Relaxed point defects in Mg2C3 (C2/m)

Each is one defect in a periodic cell, named by the atoms that it adds and removes. Nearby atoms may have rearranged, and its site needn't be the most stable one. Unless it was free, the lattice is the bulk crystal's, which may come from another functional.

One interstitial Ni atom (C45Mg30Ni), relaxed in r2SCAN with the lattice free:
76
Lattice="3.6299 7.0964 -4.8239 -3.6296 7.0967 4.8237 8.4515 -0.0001 4.8091" pbc="T T T"
C 3.608 7.083 -4.791
C 4.311 7.072 -3.668
Ni 3.026 8.394 -2.429
Mg 9.083 7.147 -1.511
Mg 1.872 4.726 -1.442
Mg 4.458 6.89 -1.363
Mg 1.603 9.753 -1.315
C 4.207 4.667 -1.181
C 1.74 7.072 -1.19
C 6.65 7.059 -1.198
C 4.182 9.451 -1.205
C 1.729 2.379 -1.132
C 1.706 11.928 -1.144
C 2.495 2.361 -0.051
C 2.443 7.083 -0.067
C 4.854 9.446 -0.073
C 4.866 4.697 -0.028
C 7.251 7.059 -0.024
C 2.429 11.872 -0.028
C 3.142 2.39 1.105
C 5.497 4.737 1.13
C 0.715 4.832 1.11
C 3.141 7.115 1.069
C 7.853 7.059 1.149
C 0.693 9.476 1.098
C 5.532 9.492 1.093
C 3.128 11.836 1.089
Mg 0.818 2.657 1.281
Mg 10.045 6.89 1.315
Mg 3.038 4.813 1.431
Mg 0.58 7.133 1.413
Mg 3.06 9.446 1.375
Mg 7.786 9.479 1.402
Mg 0.55 11.823 1.408
Mg 5.412 11.821 1.404
Mg 5.41 2.386 1.463
Mg 7.765 4.702 1.46
Mg 5.42 7.147 1.462
Mg 3.073 7.122 3.335
Mg 0.719 9.463 3.329
Mg 5.463 9.482 3.312
Mg 3.108 11.798 3.315
Mg 7.835 11.91 3.344
Mg 7.812 2.35 3.4
Mg 3.087 2.383 3.373
Mg 5.461 4.724 3.371
Mg 0.668 4.778 3.365
Mg -1.788 7.133 3.376
Mg 7.889 7.109 3.367
C 0.544 7.132 3.646
C 2.999 9.467 3.63
C 5.376 11.833 3.645
C 5.341 2.396 3.682
C 7.745 4.739 3.686
C 2.953 4.78 3.657
C 5.368 7.114 3.667
C 7.731 9.486 3.67
C 6.018 2.349 4.848
C 3.621 4.776 4.799
C 8.443 4.775 4.803
C 1.215 7.125 4.789
C 6.028 7.125 4.81
C 3.622 9.468 4.799
C 8.378 9.458 4.826
C 6.007 11.794 4.803
C 4.29 4.78 5.942
C 1.875 7.114 5.932
C 6.691 2.354 5.98
C 6.699 7.132 5.953
C 4.244 9.467 5.969
C 6.665 11.763 5.956
Mg 6.575 4.778 6.234
Mg -0.646 7.109 6.232
Mg 4.17 7.122 6.264
Mg 6.525 9.462 6.27
C 4.102 7.115 8.53
